Relaxed crystal structures

CdGaSbTe (I212121), relaxed in r2SCAN+rVV10:
{"group": "I2_12_12_1", "cell": {"a": 6.393, "b": 6.417, "c": 12.282}, "sites": [["Cd", "4c", 0, 0.25, 0.1303], ["Ga", "4c", 0, 0.25, 0.6341], ["Sb", "4a", 0.2676, 0, 0.25], ["Te", "4b", 0.25, 0.5293, 0]]}
